Relaxed structures: Fm-3m Ca(100) on I-42d CaGeN2(001)

2 cells of Ca(100) on 1 of CaGeN2(001), with [010] along [010]; the film is strained by −2.2% and −2.2% in the plane and +2.5% along its normal. The learned potential PET-MAD placed the film on the substrate, for up to three pairs of terminations. DFT then relaxed up to 6 Å on each side of the interface, with the rest of the substrate held and the rest of the film rigid, and the same atoms of each slab alone.

The interface (Ca21Ge11N22), relaxed in r2SCAN+rVV10:
54
Lattice="5.4352 0 0 0 5.4352 0 0 0 44.8" pbc="T T F"
N 0.778 1.96 6.574
Ca 2.791 2.735 6.959
Ge 0.262 0.447 7.247
N 4.088 0.88 8.05
N 1.355 4.582 7.959
Ca 0.104 2.784 8.895
Ge 2.734 5.411 8.918
N 3.634 4.009 9.737
N 1.813 1.285 9.874
Ca 5.413 0.003 10.698
Ge 2.728 2.687 10.691
N 1.351 3.634 11.54
N 4.066 1.784 11.614
Ca 2.718 0 12.458
Ge 0 2.718 12.458
N 0.928 1.359 13.341
N 4.507 4.076 13.341
Ge 0 0 14.225
Ca 2.718 2.718 14.225
N 4.076 0.928 15.108
N 1.359 4.507 15.108
Ge 2.718 0 15.991
Ca 0 2.718 15.991
N 1.789 1.359 16.875
N 3.646 4.076 16.875
Ca 0 0 17.758
Ge 2.718 2.718 17.758
N 4.076 1.789 18.641
N 1.359 3.646 18.641
Ca 2.718 0 19.525
Ge 0 2.718 19.525
N 0.942 1.317 20.32
N 4.514 4.031 20.489
Ge 0.015 0.017 21.268
Ca 2.597 2.721 21.38
N 4.099 0.964 22.113
N 1.324 4.597 22.307
Ge 2.741 0.145 23.081
Ca 5.25 2.82 23.128
N 1.839 1.652 23.737
N 3.595 4.338 24.184
Ca 0.126 0.18 24.476
Ge 2.743 2.798 25.014
N 4.323 1.846 25.388
Ca 3.123 0.099 26.435
Ca 0.244 2.681 26.955
Ca 0.257 0.004 29.708
Ca 2.963 2.741 29.774
Ca 2.956 0.018 32.604
Ca 0.238 2.736 32.604
Ca 0.239 0.017 35.445
Ca 2.957 2.734 35.445
Ca 2.959 0.018 38.225
Ca 0.241 2.736 38.225

The strained slab of Fm-3m Ca(100) alone (Ca10), relaxed in r2SCAN+rVV10:
10
Lattice="5.4352 0 0 0 5.4352 0 0 0 25.6" pbc="T T F"
Ca 2.984 0.008 7.192
Ca 0.267 2.724 7.195
Ca 0.263 0.007 9.955
Ca 2.98 2.725 9.955
Ca 2.979 0.008 12.788
Ca 0.262 2.726 12.788
Ca 0.263 0.006 15.628
Ca 2.98 2.724 15.628
Ca 2.983 0.008 18.408
Ca 0.265 2.725 18.408
